Relaxed point defects in Y4SiPt3 (P21/m)

Each is one defect in a periodic cell, named by the atoms that it adds and removes. Nearby atoms may have rearranged, and its site needn't be the most stable one. Unless it was free, the lattice is the bulk crystal's, which may come from another functional.

One Y vacancy (Pt24Si8Y31), relaxed in r2SCAN:
63
Lattice="7.3332 -8.5864 0.0457 7.3332 8.5864 0.0457 -14.6975 0 11.2396" pbc="T T T"
Y 1.238 1.074 0.729
Y 8.697 -3.284 0.792
Pt 3.338 -1.037 0.789
Pt 3.338 3.185 0.789
Y 8.697 5.432 0.792
Pt 10.677 -1.068 0.91
Y 8.646 1.074 0.857
Pt 10.677 3.216 0.91
Y 5.042 -3.238 2.039
Y 5.042 5.386 2.039
Y 5.018 -7.512 2.061
Pt -0.247 -1.062 2.119
Pt 7.086 -5.377 2.165
Pt 7.109 -1.081 2.318
Pt 7.109 3.229 2.318
Si 6.258 1.074 2.969
Y 2.388 -5.322 3.544
Y 2.519 -0.921 3.511
Y 2.519 3.069 3.511
Y 2.388 7.47 3.544
Si 0.326 -3.141 3.576
Si 0.286 1.074 3.636
Si 0.326 5.289 3.576
Pt 4.417 1.074 4.62
Pt 3.933 -3.219 4.745
Pt -3.487 1.074 4.715
Pt 3.933 5.367 4.745
Y -1.436 -1.061 4.913
Y -1.436 3.209 4.913
Y -1.391 -5.19 4.969
Y 5.943 -1.248 5.015
Y 1.401 -3.173 6.434
Y -5.976 1.074 6.424
Y 1.429 1.074 6.388
Y 1.401 5.321 6.434
Pt -4.057 -1.074 6.5
Pt 3.349 -1.035 6.516
Pt -4.057 3.222 6.5
Pt 3.349 3.183 6.516
Y -2.404 -7.512 7.7
Si -0.296 -5.348 7.724
Si -7.629 -1.09 7.678
Si -0.299 -1.065 7.683
Y -2.441 1.074 7.749
Si -0.299 3.213 7.683
Y -2.427 -3.206 7.779
Y -2.427 5.354 7.779
Pt -7.102 -3.205 9.204
Pt -7.087 1.074 9.236
Pt 0.217 1.074 9.199
Pt -7.102 5.353 9.204
Y -5.055 -5.384 9.254
Y -5.065 -1.076 9.302
Y -5.065 3.224 9.302
Y -5.055 7.532 9.254
Pt -10.651 -3.207 10.418
Pt -10.736 1.074 10.375
Y -8.651 -5.358 10.514
Pt -3.318 -3.231 10.463
Pt -3.367 1.074 10.462
Y -1.318 -1.08 10.56
Y -8.639 -0.983 10.611
Y -8.639 3.131 10.611
